Relaxed structures from a DFT study of a Si dangling bond (backed by one Ge, one O and one Si) near the interface of HfO2/SiO2 on Si0.75Ge0.25(001) strained to Si

They can include metastable forms and reference structures, such as a clean host or a free molecule. Learned potentials proposed many of the starting structures, and made any amorphous part.

A reaction's end (Ge22H4Hf33O130Si100), relaxed in r2SCAN:
289
Lattice="10.8885 0 0 0 10.8885 0 1.0626 -0.3853 38.1647" pbc="T T T"
O 2.808 2.719 0.1
O 8.27 8.098 0.153
Si 9.444 9.224 0.232
Si 1.553 1.708 0.336
Si 4.015 3.812 0.254
Si 1.955 7.007 0.306
Si 4.023 9.348 0.335
Si 7.167 6.938 0.421
Si 7.462 1.757 0.503
Si 9.095 3.527 0.526
Si 0.194 8.072 1.536
Ge 2.765 0.01 1.585
Si 5.627 2.707 1.643
Si 8.456 -0.004 1.662
Si 3.011 5.449 1.666
Ge 5.539 8.119 1.669
Ge 10.908 2.693 1.793
Ge 8.243 5.34 1.774
Si 4.236 1.318 2.987
Ge 1.501 4.152 3.043
Si 9.75 6.731 3.014
Si 1.459 9.462 3.013
Ge 6.964 9.556 3.014
Si 4.272 6.746 3.148
Si 9.705 1.235 3.208
Si 6.854 4.03 3.174
Si 5.546 -0.027 4.428
Ge 2.868 2.67 4.413
Si 2.844 8.133 4.419
Ge 8.334 8.096 4.403
Si 8.278 2.645 4.472
Si 0.135 5.439 4.495
Si 0.183 10.775 4.515
Si 5.576 5.402 4.559
Si 6.907 1.3 5.814
Si 4.19 4.035 5.847
Si 9.655 4.02 5.84
Si 1.499 6.791 5.824
Si 4.211 9.476 5.828
Si 9.669 9.454 5.836
Si 1.511 1.297 5.857
Si 6.963 6.758 5.877
Ge 8.278 -0.072 7.209
Si 2.878 -0.037 7.228
Ge 5.543 2.648 7.217
Si 11.011 2.649 7.226
Ge 2.829 5.398 7.232
Si 8.319 5.392 7.235
Si 5.571 8.11 7.231
Ge 10.987 8.081 7.245
Si 4.201 1.299 8.642
Si 9.654 1.288 8.616
Si 1.442 4.031 8.62
Ge 6.917 4.048 8.641
Si 4.238 6.728 8.629
Si 6.928 9.444 8.628
Ge 1.476 9.505 8.636
Si 9.639 6.707 8.663
Si 5.597 -0.056 9.977
Si 10.938 -0.072 10.037
Ge 8.3 2.639 10.049
Si 2.835 2.708 9.963
Si 10.993 5.362 10.046
Ge 2.84 8.056 10.025
Si 8.267 8.065 10.014
Si 5.539 5.382 10.07
Si 1.442 1.362 11.26
Si 4.265 9.452 11.296
Si 6.909 1.266 11.433
Si 4.144 4.03 11.447
Si 9.634 4.042 11.442
Si 6.937 6.714 11.425
Si 9.601 9.388 11.442
Si 1.438 6.71 11.454
Ge 2.837 -0.039 12.52
Si 5.522 2.633 12.774
Ge 11.017 2.655 12.769
Ge 5.556 8.104 12.775
Si 8.232 10.746 12.801
Si 2.809 5.428 12.869
Ge 8.281 5.371 12.914
Si 10.966 8.034 12.868
Si 4.175 1.177 14.034
Si 1.542 9.509 13.959
Si 9.68 1.148 14.078
Si 6.782 3.963 14.237
Si 4.119 6.85 14.238
Ge 1.452 4.073 14.3
Ge 6.877 9.462 14.332
Si 9.705 6.709 14.427
Si 2.654 2.342 15.303
Si 8.439 2.65 15.286
Si 0.47 0.107 15.391
Si 3.14 8.68 15.438
Si 4.934 10.337 15.446
Si 5.697 5.699 15.51
O 9.466 3.847 15.697
Si 8.046 7.854 15.659
O 1.5 1.303 15.84
Si 10.669 4.948 15.865
O 6.915 6.707 15.944
O 3.445 2.894 16.616
O 8.098 1.835 16.681
H 5.21 -0.07 16.829
O 11.103 10.196 16.806
O 4.951 5.386 16.946
O 2.324 8.513 16.896
O 8.535 8.394 17.145
O 6.809 3.79 17.656
Si 1.111 9.208 17.748
Si 7.895 2.674 18.05
Si 3.163 2.914 18.198
Si 5.547 4.599 18.219
O 9.134 6.108 18.25
Si 10.133 4.812 18.345
O 10.944 8.084 18.284
Si 9.362 7.707 18.361
O 9.271 3.417 18.487
O 1.825 3.785 18.472
O 3.024 1.396 18.706
O 4.439 3.631 18.884
O 1.773 9.99 19.009
O 7.263 1.758 19.206
H 1.6 4.084 19.361
O 6.085 5.573 19.388
Si 2.128 0.523 19.72
O 8.763 8.112 19.828
O 10.761 4.926 19.889
O 0.729 1.318 19.993
O 6.701 10.215 20.146
O 9.174 0.494 20.391
Si 7.55 0.704 20.394
Si 6.524 5.273 20.913
O 2.93 0.411 21.113
Si 10.453 1.186 21.089
O 7.983 4.632 21.155
Si 9.183 8.183 21.39
Hf 6.072 8.91 21.461
O 5.426 4.273 21.593
O 6.514 6.765 21.588
Hf 9.935 4.663 21.663
O 10.435 9.06 21.663
O 7.191 1.27 21.849
O 3.324 5.818 21.772
O 10.154 2.615 21.881
O 4.229 8.294 22.002
O 9.375 6.708 22.12
O 2.998 3.18 22.231
O 1.621 7.786 22.248
Si 4.003 4.432 22.301
O 7.898 8.728 22.309
O 10.972 0.392 22.415
Si 3.08 7.254 22.478
O 5.401 10.383 22.73
Hf 3.253 1.066 22.952
O 11.376 4.904 23.145
Hf 0.745 9.322 23.231
Hf 7.662 6.693 23.449
O 2.625 10.002 23.482
Hf 6.649 0.902 23.715
O 4.997 2.043 23.747
O 1.651 1.886 23.785
O 6.54 5.078 23.931
Hf 10.485 1.642 24.017
O 3.909 4.67 23.953
O 8.479 2.07 24.117
O 8.935 4.96 24.055
Hf 1.915 3.9 24.238
O 3.404 7.272 24.157
O 5.94 7.666 24.156
Hf 4.502 9.242 24.266
O 11.512 7.906 24.747
O 10.706 -0.17 24.833
Hf 10.487 6.089 24.828
O 8.8 7.519 24.902
O 6.278 10.185 25.043
Hf 7.597 3.693 25.109
Hf 5.104 5.983 25.101
O 3.784 0.413 25.181
O 11.071 3.171 25.33
O 1.451 5.547 25.519
O 6.669 1.721 25.698
Hf 4.62 2.273 25.871
O 2.781 3.078 25.969
O 5.666 4.08 26.038
Hf 2.205 7.381 26.111
O 3.771 8.829 26.163
O 6.763 6.333 26.44
O 3.807 6.082 26.615
O 8.678 9.831 26.643
O 9.876 6.06 26.714
Hf 6.888 -0.196 26.904
Hf 8.365 7.639 26.902
Hf 10.591 10.509 26.887
O 1.529 0.852 26.966
O 8.062 3.813 27.022
O 1.327 9.183 26.979
Hf 3.08 10.533 27.032
O 9.996 1.54 27.144
Hf 0.992 2.789 27.236
O 4.758 0.928 27.483
O 6.576 8.86 27.7
Hf 6.567 4.958 27.997
O 1.979 6.948 28.171
O 10.015 7.984 28.163
O 7.335 1.179 28.336
O 10.457 3.973 28.318
O 2.307 3.822 28.416
Hf 8.938 2.557 28.506
O 4.966 3.689 28.536
Hf 3.417 5.521 28.599
O 8.082 6.21 28.657
Hf 10.014 5.907 28.875
O 5.266 6.423 28.959
O 2.816 9.771 28.992
O 10.674 10.39 28.975
Hf 0.872 8.563 29.099
Hf 5.653 1.925 29.335
O 0.962 1.918 29.474
O 7.345 3.516 29.53
Hf 5.807 8.36 29.517
O 5.458 10.519 29.787
O 3.777 1.551 30.018
O 11.123 6.98 30.243
Hf 2.397 3.01 30.312
O 9.322 1.926 30.399
O 2.941 5.151 30.486
O 7.407 8.204 30.511
Hf 3.658 10.403 30.649
Hf 10.939 0.532 30.703
O 9.575 4.701 30.871
O 4.446 8.508 31.023
O 0.938 9.401 31.011
O 5.888 2.547 31.375
Hf 7.969 3.28 31.526
O 1.984 0.888 31.722
O 1.095 3.728 31.775
Si 10.613 4.535 32.091
Si 7.74 8.425 32.077
O 3.54 3.421 32.186
O 7.106 4.956 32.216
O 9.203 7.867 32.336
Hf 11.192 7.909 32.281
O 9.916 0.123 32.395
O 2.422 7.252 32.392
O 7.497 9.979 32.426
Si 4.862 2.638 32.65
Hf 2.548 5.22 32.577
O 7.844 1.733 32.751
O 11.267 5.85 32.751
O 3.241 9.868 32.833
O 6.534 7.619 32.908
Si 8.443 0.271 33.043
O 4.285 1.152 33.008
Si 2.772 0.507 33.116
O 4.749 5.975 33.059
Hf 4.077 7.983 33.105
O 9.795 3.613 33.192
Si 6.397 5.964 33.228
O 5.441 3.343 34.005
O 11.193 8.729 34.093
O 1.935 0.798 34.429
O 2.468 5.196 34.538
O 8.288 0.075 34.665
O 7.185 5.845 34.652
Si 9.994 3.44 34.859
O 3.436 7.602 34.959
O 11.517 2.892 35.211
O 8.801 2.506 35.388
O 9.641 4.912 35.412
O 9.258 7.458 35.402
O 3.493 2.529 35.482
Si 5.118 2.789 35.527
Si 10.759 8.123 35.52
O 6.207 1.562 35.627
Si 1.958 1.956 35.578
Si 8.486 6.05 35.617
Si 2.455 6.434 35.578
Si 7.82 1.238 35.687
O 11.833 6.961 35.849
O 5.434 3.742 36.817
O 10.805 9.161 36.803
O 1.842 1.246 37.031
O 2.837 5.838 37.049
O 7.861 5.947 37.114
O 8.121 0.763 37.193
H 5.745 9.544 37.3
H 10.648 3.574 37.367
O 3.968 7.873 38.013

A reaction's end (Ge22H4Hf33O130Si100), relaxed in HSE06:
289
Lattice="10.8885 0 0 0 10.8885 0 1.0626 -0.3853 38.1647" pbc="T T T"
O 2.843 2.758 0.106
Si 4.046 3.853 0.239
O 8.314 8.133 0.155
Si 9.478 9.265 0.215
Si 1.597 1.74 0.343
Si 1.999 7.062 0.3
Si 4.067 9.39 0.293
Si 7.205 6.981 0.415
Si 7.497 1.798 0.506
Si 9.132 3.562 0.508
Si 0.245 8.134 1.511
Si 8.513 0.046 1.644
Ge 2.827 0.053 1.56
Si 5.673 2.77 1.626
Si 3.068 5.505 1.642
Ge 5.584 8.178 1.641
Ge 8.299 5.386 1.748
Ge 0.063 2.748 1.774
Si 4.293 1.372 2.951
Ge 1.554 4.211 2.999
Si 9.809 6.786 2.969
Si 1.516 9.517 2.982
Ge 7.017 9.612 2.977
Si 6.91 4.088 3.147
Si 4.331 6.8 3.118
Si 9.762 1.286 3.184
Si 5.61 0.038 4.381
Ge 2.927 2.735 4.36
Si 8.343 2.71 4.43
Si 0.198 5.504 4.44
Si 2.909 8.196 4.374
Ge 8.4 8.156 4.351
Si 5.646 5.47 4.522
Si 0.255 10.839 4.477
Si 1.584 1.366 5.806
Si 6.972 1.366 5.755
Si 4.253 4.103 5.788
Si 9.731 4.093 5.781
Si 7.038 6.828 5.827
Si 1.563 6.851 5.756
Si 4.282 9.545 5.771
Si 9.737 9.516 5.777
Ge 8.352 0.001 7.136
Ge 5.607 2.715 7.144
Si 2.963 0.041 7.164
Si 0.205 2.73 7.158
Ge 2.901 5.48 7.162
Si 8.407 5.47 7.17
Ge 11.065 8.144 7.17
Si 5.654 8.193 7.165
Si 9.733 1.369 8.523
Si 1.537 4.102 8.546
Ge 6.994 4.119 8.538
Si 4.313 6.818 8.542
Ge 1.566 9.566 8.54
Si 4.288 1.368 8.586
Si 9.719 6.795 8.598
Si 7.004 9.534 8.56
Si 5.686 0.026 9.929
Si 11.031 0 9.905
Ge 8.353 2.697 9.946
Si 2.942 2.792 9.896
Si 11.091 5.444 9.946
Si 5.626 5.467 9.939
Si 8.356 8.182 9.937
Ge 2.959 8.174 9.952
Si 1.546 1.394 11.123
Si 9.697 4.112 11.279
Si 1.556 6.804 11.321
Si 6.978 6.828 11.278
Si 9.69 9.541 11.345
Si 4.37 9.56 11.284
Si 6.994 1.339 11.393
Si 4.303 4.112 11.35
Ge 2.953 0.106 12.499
Ge 11.05 2.654 12.538
Si 2.975 5.535 12.695
Ge 8.326 5.475 12.682
Ge 5.679 8.187 12.743
Si 11.089 8.177 12.671
Si 8.331 -0.029 12.79
Si 5.652 2.728 12.753
Ge 1.559 4.071 13.872
Si 1.639 9.59 13.862
Si 4.28 1.328 14.068
Si 9.76 1.313 14.057
Si 6.976 4.1 14.146
Si 9.734 6.848 14.067
Si 4.234 6.907 14.181
Ge 7.03 9.517 14.341
Si 2.632 2.498 15.221
Si 10.905 5.206 15.215
Si 0.54 0.171 15.283
Si 8.698 2.964 15.306
Si 3.253 8.767 15.338
Si 5.839 5.753 15.441
Si 5.047 10.412 15.384
Si 8.248 7.827 15.622
O 1.559 1.371 15.716
O 9.801 4.098 15.77
O 7.06 6.745 15.874
H 0.774 5.81 16.329
O 8.16 2.198 16.646
O 3.049 3.292 16.572
O 11.189 10.244 16.691
H 5.283 -0.05 16.793
O 2.474 8.653 16.81
O 5.127 5.393 16.863
O 8.895 8.064 17.117
Si 1.275 9.365 17.664
Si 7.857 2.711 18.149
Si 2.583 3.378 18.114
O 6.465 3.531 18.057
O 1.064 3.981 18.231
O 10.041 5.913 18.166
Si 5.311 4.64 18.27
Si 9.79 7.5 18.356
O 11.219 8.253 18.361
O 9.219 3.474 18.628
O 2.662 1.905 18.744
O 3.821 4.213 18.776
Si 10.498 4.487 18.803
O 1.958 10.266 18.821
O 7.471 1.49 19.11
O 5.94 5.561 19.445
Si 2.052 0.752 19.674
O 9.02 7.747 19.788
O 11.436 1.252 20.045
O 6.655 10.072 20.13
Si 7.523 0.543 20.404
O 10.707 4.711 20.376
O 9.113 0.247 20.614
O 2.913 0.573 21.022
Si 6.371 5.182 20.961
Si 10.379 1.021 21.216
O 7.81 4.528 21.246
Si 9.19 7.981 21.385
Hf 5.988 8.792 21.452
O 5.264 4.16 21.593
O 6.364 6.654 21.661
O 7.054 1.21 21.789
O 3.236 5.76 21.831
O 10.348 8.939 21.781
Hf 9.701 4.455 21.987
O 4.146 8.226 22.043
O 10.023 2.405 22.058
O 9.306 6.567 22.228
O 7.841 8.551 22.197
O 2.841 3.147 22.33
O 1.55 7.706 22.312
Si 3.875 4.369 22.354
O 11.036 0.274 22.496
Si 3.009 7.189 22.534
O 5.408 10.253 22.734
Hf 3.124 1.034 22.931
O 11.266 4.8 23.309
Hf 0.692 9.234 23.293
O 2.589 9.958 23.443
Hf 7.566 6.629 23.484
Hf 6.569 0.845 23.68
O 4.879 1.931 23.731
O 1.576 1.818 23.88
O 3.83 4.599 24.009
O 6.46 5.004 23.987
Hf 10.428 1.54 24.111
O 8.844 4.86 24.105
O 8.396 1.979 24.161
O 3.34 7.209 24.206
O 5.871 7.602 24.208
Hf 1.834 3.828 24.336
Hf 4.437 9.191 24.286
O 11.452 7.825 24.822
Hf 10.414 6.029 24.888
O 8.717 7.434 24.941
O 10.633 10.609 24.895
O 6.212 10.151 25.051
O 3.704 0.326 25.23
Hf 7.488 3.603 25.176
Hf 5.032 5.913 25.151
O 10.995 3.06 25.419
O 1.366 5.48 25.614
O 6.564 1.673 25.683
Hf 4.527 2.182 25.865
O 2.704 3.003 26.051
O 5.574 4.002 26.093
Hf 2.147 7.311 26.171
O 3.7 8.769 26.185
O 6.689 6.262 26.49
O 3.744 6.021 26.669
O 8.602 9.76 26.68
O 9.778 5.991 26.765
Hf 6.82 -0.251 26.912
Hf 8.293 7.573 26.941
Hf 10.521 10.421 26.95
O 1.451 0.767 27.019
O 1.274 9.114 27.034
O 7.977 3.747 27.07
Hf 3.013 10.464 27.072
O 9.923 1.449 27.203
Hf 0.93 2.704 27.319
O 4.685 0.893 27.508
O 6.498 8.818 27.721
Hf 6.503 4.911 28.058
O 1.933 6.893 28.227
O 9.968 7.925 28.18
O 7.253 1.133 28.339
O 10.379 3.907 28.36
Hf 8.866 2.491 28.54
O 2.235 3.777 28.48
O 4.901 3.674 28.631
Hf 3.371 5.461 28.653
O 8.018 6.166 28.706
Hf 9.95 5.85 28.906
O 5.21 6.391 29.006
O 2.766 9.708 29.035
O 10.615 10.32 29.029
Hf 0.825 8.502 29.137
Hf 5.589 1.874 29.361
O 0.915 1.86 29.52
O 7.291 3.457 29.569
Hf 5.763 8.328 29.551
O 5.399 10.477 29.809
O 3.724 1.5 30.058
O 11.058 6.928 30.272
O 9.26 1.86 30.427
Hf 2.35 2.962 30.362
O 2.887 5.097 30.536
O 7.374 8.209 30.535
Hf 10.887 0.476 30.742
Hf 3.604 10.358 30.683
O 9.538 4.635 30.916
O 0.896 9.348 31.044
O 4.41 8.475 31.057
O 5.85 2.484 31.405
Hf 7.924 3.229 31.559
O 1.942 0.835 31.761
O 1.06 3.675 31.825
Si 10.58 4.482 32.129
Si 7.711 8.399 32.1
O 3.508 3.378 32.221
O 7.071 4.911 32.246
Hf 11.158 7.853 32.302
O 9.877 0.087 32.437
O 2.396 7.203 32.42
O 9.169 7.836 32.358
O 7.464 9.942 32.484
Hf 2.514 5.176 32.617
Si 4.826 2.588 32.673
O 7.812 1.696 32.795
O 11.239 5.799 32.774
O 6.506 7.58 32.915
O 3.211 9.829 32.861
O 4.246 1.109 33.038
Si 8.41 0.237 33.088
O 4.731 5.943 33.103
Hf 4.054 7.942 33.123
Si 2.739 0.463 33.15
O 9.773 3.572 33.239
Si 6.379 5.931 33.252
O 5.424 3.298 34.013
O 11.184 8.7 34.097
O 1.917 0.772 34.466
O 2.441 5.19 34.578
O 8.264 0.053 34.71
O 7.187 5.834 34.665
Si 9.983 3.417 34.897
O 3.42 7.598 34.978
O 11.508 2.869 35.241
O 8.796 2.482 35.428
O 9.627 4.891 35.438
O 9.264 7.445 35.411
O 3.485 2.514 35.496
Si 5.109 2.773 35.539
Si 10.757 8.12 35.53
Si 1.954 1.939 35.6
Si 8.486 6.044 35.627
Si 2.444 6.437 35.601
Si 7.806 1.224 35.721
O 6.195 1.55 35.664
O 11.828 6.966 35.885
O 5.44 3.758 36.797
O 10.812 9.187 36.784
O 1.866 1.241 37.056
O 2.848 5.865 37.071
O 7.867 5.977 37.125
O 8.113 0.766 37.228
H 5.783 9.578 37.252
H 10.685 3.611 37.352
O 4.01 7.915 37.986

A reaction's end (Ge22H4Hf33O130Si100), relaxed in HSE06:
289
Lattice="10.8885 0 0 0 10.8885 0 1.0626 -0.3853 38.1647" pbc="T T T"
O 2.838 2.751 0.087
O 8.309 8.128 0.138
Si 4.04 3.846 0.241
Si 9.472 9.261 0.219
Si 1.592 1.735 0.34
Si 1.993 7.058 0.306
Si 4.06 9.383 0.296
Si 7.2 6.979 0.415
Si 7.489 1.793 0.51
Si 9.122 3.557 0.508
Si 0.237 8.13 1.515
Ge 2.818 0.047 1.561
Si 8.503 0.04 1.647
Si 5.664 2.763 1.629
Si 3.059 5.497 1.644
Ge 5.577 8.172 1.643
Ge 8.29 5.382 1.748
Ge 0.056 2.743 1.771
Si 4.283 1.366 2.955
Ge 1.545 4.204 3.003
Si 9.799 6.782 2.972
Si 1.507 9.514 2.986
Ge 7.008 9.607 2.982
Si 6.901 4.084 3.149
Si 4.323 6.794 3.121
Si 9.755 1.283 3.184
Si 5.6 0.033 4.385
Ge 2.918 2.728 4.366
Si 8.335 2.706 4.434
Si 0.187 5.498 4.441
Ge 8.391 8.15 4.356
Si 2.9 8.19 4.378
Si 5.637 5.464 4.527
Si 0.245 10.835 4.482
Si 1.574 1.36 5.814
Si 6.962 1.362 5.758
Si 4.242 4.098 5.793
Si 9.721 4.09 5.787
Si 1.549 6.845 5.759
Si 7.028 6.823 5.834
Si 4.271 9.54 5.777
Si 9.726 9.512 5.782
Ge 8.34 -0.003 7.141
Si 2.952 0.035 7.173
Ge 5.598 2.711 7.151
Si 11.084 2.727 7.166
Ge 2.885 5.472 7.165
Si 8.397 5.467 7.179
Ge 11.054 8.139 7.177
Si 5.642 8.188 7.172
Si 9.722 1.365 8.527
Ge 6.983 4.116 8.548
Si 4.296 6.811 8.542
Ge 1.553 9.56 8.549
Si 4.276 1.366 8.593
Si 1.527 4.097 8.559
Si 9.709 6.793 8.611
Si 6.992 9.53 8.568
Si 5.674 0.025 9.938
Si 11.018 -0.001 9.912
Si 2.933 2.784 9.911
Si 5.603 5.462 9.943
Si 8.342 8.182 9.949
Ge 8.348 2.695 9.951
Si 11.081 5.441 9.959
Ge 2.942 8.159 9.957
Si 1.528 1.393 11.138
Si 9.687 4.106 11.291
Si 1.549 6.794 11.341
Si 6.958 6.819 11.276
Si 4.35 9.554 11.283
Si 6.985 1.343 11.399
Si 4.289 4.108 11.37
Si 9.682 9.543 11.358
Ge 2.932 0.092 12.506
Ge 11.068 2.683 12.562
Si 2.942 5.5 12.726
Ge 8.321 5.485 12.679
Ge 5.661 8.184 12.738
Si 11.056 8.154 12.681
Si 8.325 -0.015 12.798
Si 5.647 2.728 12.769
Si 1.61 9.571 13.868
Ge 1.469 4.143 13.967
Si 4.256 1.327 14.066
Si 9.746 1.351 14.06
Si 9.797 6.749 14.075
Si 6.986 4.106 14.152
Si 4.224 6.893 14.176
Ge 7.018 9.518 14.329
Si 2.602 2.509 15.207
Si 0.52 0.187 15.261
Si 8.737 3.027 15.336
Si 3.242 8.75 15.326
Si 5.852 5.768 15.436
Si 5.028 10.406 15.383
Si 11.022 5.352 15.528
Si 8.274 7.801 15.529
O 1.567 1.343 15.745
O 9.801 4.147 15.848
O 7.072 6.759 15.899
O 3.084 3.239 16.587
O 8.172 2.219 16.661
O 11.16 10.248 16.711
H 5.256 -0.068 16.799
O 2.45 8.65 16.845
O 5.129 5.423 16.867
O 8.96 8.063 17.062
Si 1.319 9.464 17.633
Si 2.621 3.364 18.114
O 6.509 3.602 18.084
Si 7.868 2.733 18.151
O 1.095 3.94 18.273
Si 5.323 4.678 18.268
O 10.075 5.915 18.251
Si 9.663 7.444 18.345
O 11.153 8.379 18.572
O 9.242 3.459 18.681
O 2.704 1.899 18.788
O 3.846 4.213 18.784
Si 10.536 4.45 18.826
O 1.937 10.268 18.879
O 7.426 1.525 19.116
O 5.926 5.613 19.457
H 11.279 8.556 19.53
Si 2.075 0.777 19.725
O 8.915 7.733 19.765
O 0.572 1.263 20.098
O 6.65 10.084 20.128
Si 7.513 0.562 20.388
O 10.752 4.7 20.4
O 9.111 0.267 20.545
Si 6.393 5.22 20.955
O 2.927 0.547 21.065
Si 10.349 1.027 21.217
O 7.837 4.571 21.237
Si 9.199 7.993 21.357
Hf 6.023 8.82 21.475
O 10.483 8.875 21.512
O 5.308 4.188 21.61
O 6.419 6.697 21.661
O 7.085 1.194 21.803
O 3.268 5.755 21.824
Hf 9.717 4.457 21.988
O 4.176 8.233 22.034
O 10.018 2.406 22.066
O 9.334 6.601 22.23
O 7.911 8.62 22.204
O 2.888 3.137 22.344
O 1.591 7.699 22.265
Si 3.911 4.37 22.363
O 10.908 0.212 22.504
Si 3.047 7.184 22.521
O 5.392 10.282 22.742
Hf 3.159 1.031 22.97
Hf 0.698 9.211 23.228
O 11.282 4.807 23.304
O 2.557 9.942 23.442
Hf 7.591 6.638 23.491
Hf 6.586 0.852 23.696
O 4.914 1.959 23.749
O 1.554 1.803 23.824
O 3.843 4.612 24.012
O 6.479 5.021 23.984
Hf 10.421 1.521 24.127
O 8.859 4.871 24.101
O 8.401 1.989 24.167
O 3.36 7.216 24.192
O 5.891 7.619 24.198
Hf 1.842 3.818 24.322
Hf 4.445 9.192 24.284
O 11.469 7.821 24.768
Hf 10.43 6.029 24.888
O 8.736 7.444 24.944
O 10.642 10.59 24.898
Hf 5.049 5.923 25.15
O 6.218 10.156 25.053
O 3.706 0.334 25.189
Hf 7.498 3.612 25.177
O 11.013 3.056 25.409
O 1.384 5.481 25.604
O 6.583 1.675 25.701
Hf 4.549 2.191 25.876
O 2.714 2.987 26.026
O 5.585 4.009 26.082
Hf 2.157 7.312 26.157
O 3.71 8.774 26.174
O 6.704 6.261 26.485
O 3.756 6.032 26.659
O 8.602 9.762 26.684
O 9.799 5.997 26.764
Hf 6.816 -0.252 26.923
Hf 8.303 7.578 26.948
Hf 10.523 10.415 26.947
O 1.456 0.764 27.003
O 1.278 9.106 27.017
O 7.99 3.752 27.067
Hf 3.014 10.463 27.061
O 9.928 1.449 27.189
Hf 0.938 2.701 27.317
O 4.694 0.869 27.489
O 6.501 8.81 27.718
Hf 6.516 4.911 28.061
O 1.944 6.894 28.213
O 9.974 7.933 28.179
O 7.263 1.131 28.345
O 10.391 3.905 28.351
Hf 8.877 2.489 28.538
O 2.253 3.772 28.461
O 4.918 3.659 28.61
Hf 3.377 5.462 28.644
O 8.03 6.17 28.701
Hf 9.962 5.848 28.908
O 5.219 6.382 28.999
O 2.772 9.714 29.016
O 10.629 10.322 29.024
Hf 0.835 8.502 29.132
Hf 5.602 1.872 29.371
O 0.925 1.862 29.503
O 7.306 3.461 29.565
Hf 5.765 8.325 29.551
O 5.405 10.478 29.804
O 3.731 1.501 30.043
O 11.074 6.927 30.26
O 9.277 1.864 30.42
Hf 2.358 2.964 30.355
O 2.892 5.095 30.521
O 7.378 8.207 30.528
Hf 10.899 0.477 30.74
Hf 3.606 10.359 30.676
O 9.551 4.643 30.902
O 4.405 8.475 31.044
O 0.912 9.348 31.036
O 5.858 2.489 31.398
Hf 7.937 3.235 31.562
O 1.95 0.839 31.748
O 1.067 3.676 31.814
Si 10.588 4.486 32.121
Si 7.719 8.396 32.094
O 3.516 3.381 32.206
O 7.074 4.914 32.236
O 9.179 7.832 32.34
Hf 11.168 7.858 32.307
O 9.884 0.085 32.426
O 2.403 7.205 32.414
O 7.475 9.939 32.474
Hf 2.524 5.179 32.617
Si 4.833 2.592 32.67
O 7.82 1.691 32.776
O 11.249 5.802 32.764
O 3.215 9.833 32.847
O 6.511 7.58 32.906
O 4.253 1.109 33.02
Si 8.417 0.235 33.083
Si 2.745 0.467 33.142
O 4.734 5.946 33.092
Hf 4.058 7.945 33.127
O 9.771 3.577 33.222
Si 6.383 5.931 33.248
O 5.427 3.301 34.007
O 11.18 8.707 34.092
O 1.918 0.775 34.452
O 2.448 5.193 34.57
O 8.267 0.055 34.701
O 7.188 5.833 34.657
Si 9.983 3.418 34.89
O 3.42 7.596 34.97
O 11.509 2.87 35.221
O 8.792 2.483 35.406
O 9.627 4.894 35.422
O 9.261 7.447 35.396
O 3.485 2.514 35.476
Si 5.109 2.773 35.538
Si 10.753 8.123 35.53
O 6.195 1.548 35.647
Si 1.954 1.939 35.594
Si 8.485 6.045 35.626
Si 2.443 6.436 35.602
Si 7.806 1.224 35.717
O 11.824 6.964 35.862
O 5.439 3.755 36.794
O 10.812 9.184 36.782
O 1.863 1.241 37.044
O 2.839 5.864 37.068
O 7.866 5.975 37.118
O 8.113 0.771 37.221
H 10.663 3.596 37.343
H 5.774 9.57 37.253
O 4.006 7.906 37.98
